Relaxed structures from a DFT study of one Ti atom on free-standing monolayer 1H-WSe2 with one W vacancy

They can include metastable forms and reference structures, such as a clean host or a free molecule. Learned potentials proposed many of the starting structures, and made any amorphous part.

A slab (Se54TiW26), relaxed in r2SCAN+rVV10:
81
Lattice="14.8463 8.5715 0 -14.8463 8.5715 0 0 0 17" pbc="T T F"
Se -3.332 1.926 6.824
Se 3.262 1.916 6.85
Se -0.022 1.952 6.844
Se -8.262 4.772 6.835
Se -4.97 4.781 6.834
Se -1.68 4.79 6.837
Se 1.626 4.812 6.819
Se 4.92 4.778 6.832
Se 8.213 4.776 6.836
Se -9.888 7.621 6.818
Se -6.614 7.634 6.833
Se -3.323 7.643 6.828
Se -0.028 7.646 6.836
Se 3.275 7.641 6.834
Se 6.567 7.631 6.828
Se 9.86 7.635 6.837
Se 13.147 7.618 6.845
Se -8.276 10.492 6.833
Se -4.978 10.49 6.834
Se -1.676 10.496 6.832
Se 1.624 10.496 6.833
Se 4.93 10.486 6.833
Se 8.223 10.488 6.834
Se -3.352 13.332 6.819
Se 3.304 13.328 6.818
Se -0.026 13.364 6.85
Se -13.195 7.621 6.867
Ti -0.068 0.043 8.5
W -4.972 2.873 8.5
W -1.702 2.882 8.5
W 1.622 2.94 8.5
W 4.922 2.875 8.5
W -9.914 5.726 8.5
W -6.616 5.73 8.5
W -3.326 5.749 8.5
W -0.021 5.741 8.5
W 3.273 5.736 8.5
W 6.564 5.733 8.5
W 9.866 5.722 8.5
W -11.505 8.556 8.5
W -8.264 8.585 8.5
W -4.969 8.587 8.5
W -1.681 8.595 8.5
W 1.626 8.596 8.5
W 4.927 8.584 8.5
W 8.207 8.58 8.5
W 11.501 8.608 8.5
W -6.629 11.44 8.5
W -3.329 11.444 8.5
W -0.027 11.447 8.5
W 3.282 11.439 8.5
W 6.578 11.44 8.5
W -1.734 14.271 8.5
W 1.686 14.26 8.5
Se -13.195 7.62 10.134
Se -3.332 1.926 10.175
Se 3.262 1.916 10.15
Se -0.022 1.953 10.156
Se -8.262 4.772 10.165
Se -4.97 4.78 10.166
Se -1.68 4.79 10.163
Se 1.626 4.812 10.181
Se 4.92 4.778 10.168
Se 8.213 4.776 10.165
Se -9.888 7.621 10.182
Se -6.614 7.634 10.167
Se -3.323 7.643 10.173
Se -0.027 7.646 10.165
Se 3.275 7.641 10.166
Se 6.567 7.631 10.173
Se 9.86 7.635 10.163
Se 13.146 7.618 10.155
Se -8.276 10.492 10.167
Se -4.978 10.49 10.166
Se -1.676 10.496 10.168
Se 1.624 10.496 10.167
Se 4.93 10.486 10.167
Se 8.223 10.488 10.166
Se -3.352 13.333 10.181
Se 3.304 13.328 10.182
Se -0.026 13.364 10.15

A slab (Se54TiW26), relaxed in r2SCAN+rVV10:
81
Lattice="14.8463 8.5715 0 -14.8463 8.5715 0 0 0 17" pbc="T T F"
Se -4.947 4.737 6.833
Se 4.945 4.737 6.833
Se -1.655 4.777 6.818
Se 1.653 4.777 6.818
Se -9.869 7.581 6.819
Se -6.594 7.594 6.834
Se -3.303 7.606 6.833
Se -0.001 7.609 6.835
Se 3.301 7.606 6.833
Se 6.592 7.594 6.834
Se 9.867 7.581 6.819
Se -11.559 10.445 6.85
Se 11.557 10.445 6.85
Se -8.251 10.451 6.833
Se -4.957 10.451 6.828
Se -1.655 10.457 6.835
Se 1.652 10.457 6.835
Se 4.955 10.451 6.828
Se 8.249 10.451 6.832
Se -6.607 13.304 6.836
Se -3.308 13.3 6.837
Se -0.001 13.302 6.824
Se 3.305 13.3 6.837
Se 6.605 13.304 6.836
Se -1.679 16.154 6.844
Se 1.677 16.154 6.843
Se -0.001 1.912 6.867
W -1.657 2.909 8.5
W 1.655 2.909 8.5
W -6.592 5.689 8.5
W -3.302 5.701 8.5
W -0.001 5.701 8.5
W 3.299 5.701 8.5
W 6.59 5.689 8.5
W -11.492 8.512 8.5
W -8.245 8.546 8.5
W 8.243 8.546 8.5
W 11.49 8.512 8.5
W -4.952 8.554 8.5
W -1.653 8.556 8.5
W 1.651 8.556 8.5
W 4.949 8.554 8.5
W -9.899 11.403 8.5
W -6.602 11.397 8.5
W -3.315 11.396 8.5
W -0.001 11.409 8.5
W 3.313 11.396 8.5
W 6.6 11.397 8.5
W 9.897 11.403 8.5
W -1.644 14.236 8.5
W 1.642 14.236 8.5
W -4.961 14.262 8.5
W 4.959 14.262 8.5
Ti -0.001 17.068 8.5
Se -0.001 1.912 10.132
Se -11.559 10.445 10.15
Se 11.557 10.445 10.15
Se -4.947 4.737 10.167
Se 4.945 4.737 10.167
Se -1.655 4.776 10.182
Se 1.653 4.776 10.182
Se -9.869 7.581 10.181
Se -6.594 7.594 10.166
Se -3.303 7.606 10.167
Se -0.001 7.609 10.165
Se 3.301 7.606 10.167
Se 6.592 7.594 10.166
Se 9.867 7.581 10.181
Se -8.251 10.451 10.168
Se -4.957 10.451 10.173
Se -1.654 10.457 10.166
Se 1.652 10.457 10.166
Se 4.955 10.451 10.173
Se 8.249 10.451 10.168
Se -6.607 13.304 10.165
Se -3.307 13.301 10.163
Se -0.001 13.302 10.175
Se 3.305 13.301 10.163
Se 6.605 13.304 10.165
Se -1.679 16.155 10.156
Se 1.677 16.155 10.156

A slab (Se54TiW26), relaxed in r2SCAN+rVV10:
81
Lattice="14.8463 8.5715 0 -14.8463 8.5715 0 0 0 17" pbc="T T F"
Se -0.005 1.934 6.843
Se 3.305 1.909 6.824
Se -8.239 4.759 6.835
Se -4.947 4.761 6.833
Se -1.652 4.793 6.819
Se 1.654 4.773 6.836
Se 4.944 4.764 6.834
Se 8.237 4.756 6.836
Se -9.886 7.618 6.836
Se -6.593 7.614 6.827
Se -3.301 7.623 6.833
Se 0.001 7.628 6.834
Se 3.298 7.627 6.826
Se 6.589 7.617 6.833
Se 9.862 7.604 6.82
Se -8.249 10.472 6.834
Se -4.956 10.469 6.833
Se -1.651 10.479 6.832
Se 1.65 10.479 6.831
Se 4.952 10.473 6.833
Se 8.25 10.475 6.834
Se -3.331 13.31 6.819
Se -0.001 13.346 6.849
Se 3.325 13.316 6.817
Se 1.672 16.173 6.843
Se -3.289 1.899 6.85
Se 13.168 7.603 6.867
Ti 0.042 0.024 8.5
W -4.948 2.858 8.501
W -1.648 2.922 8.5
W 1.674 2.865 8.499
W 4.946 2.856 8.499
W -6.591 5.717 8.5
W -3.299 5.719 8.5
W -0.005 5.723 8.499
W 3.3 5.732 8.498
W 6.59 5.713 8.5
W 9.888 5.709 8.501
W 11.48 8.54 8.502
W -11.528 8.59 8.499
W -8.233 8.563 8.499
W -4.953 8.567 8.5
W -1.652 8.578 8.499
W 1.655 8.578 8.498
W 4.943 8.571 8.499
W 8.238 8.569 8.501
W -6.604 11.423 8.5
W -3.307 11.422 8.5
W 0.001 11.429 8.499
W 3.302 11.427 8.498
W 6.603 11.424 8.5
W -1.712 14.243 8.501
W 1.706 14.254 8.499
W 4.953 14.277 8.499
Se 13.168 7.602 10.135
Se -3.288 1.899 10.152
Se -0.003 1.935 10.156
Se 3.305 1.908 10.174
Se -8.24 4.76 10.164
Se -4.946 4.762 10.168
Se -1.651 4.794 10.181
Se 1.655 4.773 10.162
Se 4.943 4.764 10.165
Se 8.236 4.755 10.165
Se -9.887 7.618 10.162
Se -6.594 7.615 10.172
Se -3.3 7.624 10.166
Se 0.002 7.628 10.163
Se 3.297 7.627 10.171
Se 6.587 7.617 10.167
Se 9.862 7.604 10.183
Se -8.25 10.471 10.165
Se -4.956 10.469 10.167
Se -1.65 10.478 10.166
Se 1.65 10.479 10.166
Se 4.951 10.473 10.165
Se 8.249 10.475 10.168
Se -3.33 13.31 10.183
Se 0 13.345 10.15
Se 3.325 13.316 10.18
Se 1.673 16.172 10.155
